Relaxed surfaces of KMo3Te3 (P63/m)

Miller indices refer to the conventional cell with roughly a = 9.5 Å, c = 4.6 Å. A slab's termination, or an adsorbate's site, needn't be the most stable one. Unless it was free, the lattice is the bulk crystal's, which may come from another functional.

A (10-10) slab (4 K, 12 Mo and 12 Te atoms), relaxed in r2SCAN+rVV10:
28
Lattice="4.5891 0 0 0 9.6371 0 0 0 30.0144" pbc="T T F"
Te 3.442 5.992 7.775
K 3.442 0.013 8.243
Te 1.147 2.786 8.273
Mo 1.147 5.381 9.388
Mo 3.442 3.873 9.636
Te 1.147 8.056 10.325
Mo 3.442 6.334 10.569
Mo 1.147 3.33 11.057
Te 3.442 1.621 11.362
Mo 1.147 5.793 11.996
Mo 3.442 4.297 12.239
Te 3.442 6.889 13.347
K 1.147 0.009 13.633
Te 1.147 3.671 13.863
Te 3.442 1.148 16.152
K 3.442 4.809 16.382
Te 1.147 7.567 16.667
Mo 1.147 0.522 17.775
Mo 3.442 8.662 18.019
Te 1.147 3.198 18.653
Mo 3.442 1.489 18.958
Mo 1.147 8.121 19.445
Te 3.442 6.4 19.69
Mo 1.147 0.945 20.378
Mo 3.442 9.074 20.626
Te 3.442 2.032 21.742
K 1.147 4.806 21.771
Te 1.147 8.463 22.24

A (10-11) slab (6 K, 18 Mo and 18 Te atoms), relaxed in r2SCAN+rVV10:
42
Lattice="9.6371 0 0 4.8186 9.5245 0 0 0 28.0335" pbc="T T F"
Te 11.661 4.773 7.733
Mo 9.149 3.868 8.426
Te 6.502 3.097 8.645
Mo 1.375 2.531 9.181
K 4.824 6.101 9.515
Te 8.527 6.467 9.527
Mo 8.747 1.788 9.592
K 4.807 0.272 10.237
Te 1.106 0.029 10.36
Mo 10.641 4.856 10.429
Mo 8.095 4.058 10.883
Te 3.181 3.327 11.315
Mo 10.155 2.545 11.74
Te 11.732 7.141 11.787
Te 7.538 1.673 12.245
Mo 9.116 6.19 12.29
Te 6.423 5.455 12.755
Mo 11.126 4.714 13.13
Te 8.53 8.753 13.489
Mo 8.655 3.938 13.573
K 4.85 8.524 13.609
K 4.787 2.532 14.425
Te 10.744 2.303 14.545
Mo 10.619 7.118 14.461
Mo 8.149 6.342 14.903
Te 3.214 5.601 15.278
Mo 10.159 4.866 15.743
Te 11.736 9.383 15.788
Te 7.542 3.914 16.246
Mo 9.119 8.511 16.294
Te 6.456 7.728 16.719
Mo 11.179 6.998 17.151
Mo 8.634 6.199 17.604
Te 3.712 1.502 17.673
K 9.649 1.259 17.797
Mo 10.527 9.268 18.441
Te 10.747 4.588 18.506
K 4.813 4.954 18.518
Mo 8.262 8.525 18.852
Te 12.772 7.959 19.388
Mo 10.125 7.187 19.608
Te 7.614 6.283 20.301

A (12-30) slab (8 K, 24 Mo and 24 Te atoms), relaxed in r2SCAN+rVV10:
56
Lattice="4.5891 0 0 0 25.4974 0 0 0 31.1293" pbc="T T F"
Te 1.147 0.817 7.785
Te 3.442 3.996 8.351
Mo 3.442 1.38 9.376
Mo 1.147 2.879 9.663
K 3.442 7.248 10.002
Te 3.442 24.178 10.202
Mo 1.147 0.391 10.544
Te 1.147 9.827 10.984
Mo 3.442 3.377 11.097
Te 1.147 5.086 11.45
Te 3.442 13.012 11.574
Mo 3.442 0.895 11.976
K 1.147 22.105 11.956
Mo 1.147 2.392 12.254
Mo 3.442 10.405 12.639
Mo 1.147 11.904 12.898
K 3.442 16.276 13.095
Te 1.147 25.285 13.323
Te 3.442 7.72 13.523
Mo 1.147 9.433 13.796
Te 3.442 2.966 13.897
Te 1.147 18.923 13.928
Mo 3.442 12.424 14.335
Te 1.147 14.139 14.619
Te 3.442 22.142 14.579
K 1.147 5.43 15.081
Mo 3.442 9.96 15.236
Mo 1.147 11.449 15.501
Mo 3.442 19.512 15.628
Mo 1.147 21.002 15.893
K 3.442 0.033 16.048
Te 3.442 16.823 16.51
Te 1.147 8.819 16.551
Mo 1.147 18.537 16.794
Te 1.147 2.497 17.232
Te 3.442 12.038 17.201
Mo 3.442 21.528 17.334
Te 1.147 23.241 17.606
Te 3.442 5.676 17.807
K 1.147 14.685 18.034
Mo 3.442 19.057 18.231
Mo 1.147 20.556 18.49
Mo 3.442 3.072 18.875
Mo 1.147 4.568 19.154
K 3.442 8.856 19.174
Te 1.147 17.949 19.555
Te 3.442 0.377 19.68
Mo 1.147 2.087 20.032
Te 3.442 21.134 20.145
Mo 3.442 5.072 20.586
Te 1.147 6.783 20.928
K 1.147 23.713 21.128
Mo 3.442 2.585 21.466
Mo 1.147 4.083 21.753
Te 1.147 1.468 22.779
Te 3.442 4.647 23.345

A (13-40) slab (10 K, 30 Mo and 30 Te atoms), relaxed in r2SCAN+rVV10 with the first 40 atoms held:
70
Lattice="4.5891 0 0 0 34.7472 0 0 0 30.6926" pbc="T T F"
Mo 1.147 3.337 12.086
K 1.147 32.074 12.26
Te 1.147 19.97 12.41
Te 3.442 23.22 12.655
Te 3.442 8.778 12.787
Mo 1.147 10.51 12.922
Mo 3.442 13.546 13.141
Te 1.147 15.278 13.277
Te 1.147 0.836 13.409
Te 3.442 4.085 13.654
K 3.442 26.729 13.803
Mo 3.442 20.719 13.977
Mo 1.147 22.236 14.086
Mo 3.442 11.174 14.291
Mo 1.147 12.692 14.401
K 1.147 6.682 14.575
Te 1.147 29.325 14.724
Te 3.442 32.575 14.969
Te 3.442 18.133 15.101
Mo 1.147 19.865 15.237
Mo 3.442 22.901 15.456
Te 1.147 24.633 15.591
Te 1.147 10.191 15.723
Te 3.442 13.44 15.968
K 3.442 1.336 16.118
Mo 3.442 30.074 16.292
Mo 1.147 31.591 16.401
Mo 3.442 20.529 16.606
Mo 1.147 22.047 16.716
K 1.147 16.037 16.889
Te 1.147 3.933 17.039
Te 3.442 7.183 17.284
Te 3.442 27.488 17.416
Mo 1.147 29.22 17.552
Mo 3.442 32.256 17.77
Te 1.147 33.988 17.906
Te 1.147 19.546 18.038
Te 3.442 22.795 18.283
K 3.442 10.691 18.433
Mo 3.442 4.681 18.607
Te 1.147 1.288 7.809
Te 3.442 4.511 8.033
Mo 3.442 2.018 9.333
K 3.442 7.94 9.345
Mo 1.147 3.54 9.457
Te 1.147 10.619 10.083
Te 3.442 13.861 10.346
Te 3.442 34.164 10.451
Mo 1.147 1.16 10.598
Mo 3.442 4.189 10.829
Te 1.147 5.93 10.996
Mo 3.442 11.365 11.663
K 3.442 17.325 11.665
Mo 1.147 12.883 11.77
Mo 3.442 1.815 11.969
Mo 1.147 6.203 18.723
Mo 3.442 29.883 18.923
K 1.147 25.44 19.027
Mo 1.147 31.401 19.029
Te 3.442 2.089 19.696
Mo 1.147 3.829 19.864
Mo 3.442 6.858 20.095
Te 1.147 8.602 20.241
Te 1.147 28.905 20.346
Te 3.442 32.146 20.609
Mo 3.442 4.478 21.235
K 1.147 0.079 21.348
Mo 1.147 6 21.36
Te 1.147 3.507 22.66
Te 3.442 6.731 22.883

A (20-21) slab (8 K, 24 Mo and 24 Te atoms), relaxed in r2SCAN+rVV10:
56
Lattice="9.6371 0 0 4.8186 12.4055 0 0 0 30.0823" pbc="T T F"
Te 11.615 9.146 7.783
Mo 9.118 8.514 8.752
Te 8.485 11.332 8.986
K 4.78 10.804 9.121
Te 6.486 7.804 9.205
Mo 10.995 7.49 9.886
Mo 10.611 10.084 10.32
Mo 8.734 6.905 10.525
Te 6.878 0.285 10.876
Mo 8.073 9.455 11.02
K 4.793 5.709 11.625
Te 12.799 8.926 11.656
Mo 9.087 11.943 11.671
Te 10.749 5.506 11.812
Te 3.676 2.327 11.991
K 9.656 2.152 12.249
Mo 10.145 8.313 12.305
Te 6.398 11.382 12.364
Mo 11.115 10.824 12.929
Te 7.537 7.647 13.086
Mo 5.782 1.104 13.41
Mo 8.65 10.221 13.614
Te 6.893 3.705 13.913
Mo 3.313 0.505 14.106
Mo 4.294 2.967 14.726
Te 12.842 12.353 14.666
K 4.786 9.166 14.849
Te 3.702 5.77 15.039
Te 10.754 8.986 15.043
K 9.67 5.59 15.233
Te 1.614 2.403 15.416
Mo 10.162 11.79 15.356
Mo 6.324 1.846 15.976
Te 7.562 11.051 16.17
Mo 5.805 4.536 16.468
Mo 3.855 1.247 16.672
Te 6.919 7.11 16.996
Mo 3.341 3.933 17.154
Te 8.058 3.375 17.718
K 9.618 0.199 17.834
Mo 4.311 6.444 17.777
Te 5.961 0.025 18.091
Te 3.706 9.251 18.27
Mo 5.369 2.814 18.411
Te 11.293 5.831 18.426
K 9.663 9.048 18.458
Mo 6.382 5.302 19.062
Te 2.76 2.067 19.207
Mo 5.721 7.852 19.558
Mo 3.845 4.672 19.763
Mo 3.461 7.267 20.197
Te 7.97 6.953 20.878
K 9.676 3.953 20.961
Te 5.97 3.425 21.096
Mo 5.338 6.243 21.33
Te 2.841 5.611 22.299

A (31-40) slab (10 K, 30 Mo and 30 Te atoms), relaxed in r2SCAN+rVV10 with the first 44 atoms held:
70
Lattice="4.5891 0 0 0 34.7472 0 0 0 31.2947" pbc="T T F"
Te 3.442 25.708 12.034
Te 1.147 29.085 12.316
Te 1.147 13.734 12.41
Mo 1.147 21.493 12.431
Mo 1.147 31.907 12.53
K 3.442 2.673 12.561
Mo 1.147 24.113 12.721
Te 1.147 34.693 12.957
Te 3.442 10.745 13.708
Mo 3.442 21.326 13.944
K 1.147 8.019 14.104
Mo 3.442 13.532 14.135
Mo 3.442 23.945 14.234
Te 3.442 16.353 14.349
Te 3.442 31.704 14.256
Te 1.147 19.73 14.631
Te 1.147 4.379 14.724
Mo 1.147 12.138 14.746
Mo 1.147 22.552 14.845
K 3.442 28.065 14.876
Mo 1.147 14.758 15.036
Te 1.147 25.338 15.272
Te 3.442 1.39 16.023
Mo 3.442 11.971 16.259
Mo 3.442 4.177 16.449
K 1.147 33.411 16.419
Mo 3.442 14.59 16.549
Te 3.442 22.349 16.57
Te 3.442 6.998 16.663
Te 1.147 10.375 16.946
Te 1.147 29.771 17.039
Mo 1.147 2.783 17.061
Mo 1.147 13.197 17.16
K 3.442 18.71 17.191
Mo 1.147 5.403 17.351
Te 1.147 15.983 17.587
Te 3.442 26.782 18.338
Mo 3.442 2.616 18.573
K 1.147 24.056 18.734
Mo 3.442 29.569 18.764
Mo 3.442 5.235 18.864
Te 3.442 12.994 18.885
Te 3.442 32.39 18.978
Te 1.147 1.02 19.261
Te 1.147 32.455 7.815
Te 3.442 29.476 9.054
Mo 3.442 32.262 9.494
K 1.147 26.805 9.65
Te 3.442 0.324 9.724
Te 1.147 23.086 10.101
Mo 1.147 30.863 10.109
Mo 1.147 33.482 10.408
Te 3.442 20.101 11.383
Mo 3.442 30.686 11.618
Mo 3.442 22.893 11.817
Mo 3.442 33.303 11.917
K 1.147 17.407 11.97
K 3.442 9.321 19.324
Mo 1.147 28.173 19.378
Mo 1.147 3.836 19.478
Mo 1.147 30.79 19.677
Te 1.147 6.627 19.912
Mo 3.442 27.994 20.887
Te 3.442 3.643 21.194
Mo 3.442 30.612 21.185
Te 1.147 26.404 21.57
K 3.442 34.671 21.645
Mo 1.147 29.214 21.8
Te 1.147 32 22.241
Te 3.442 29.021 23.479
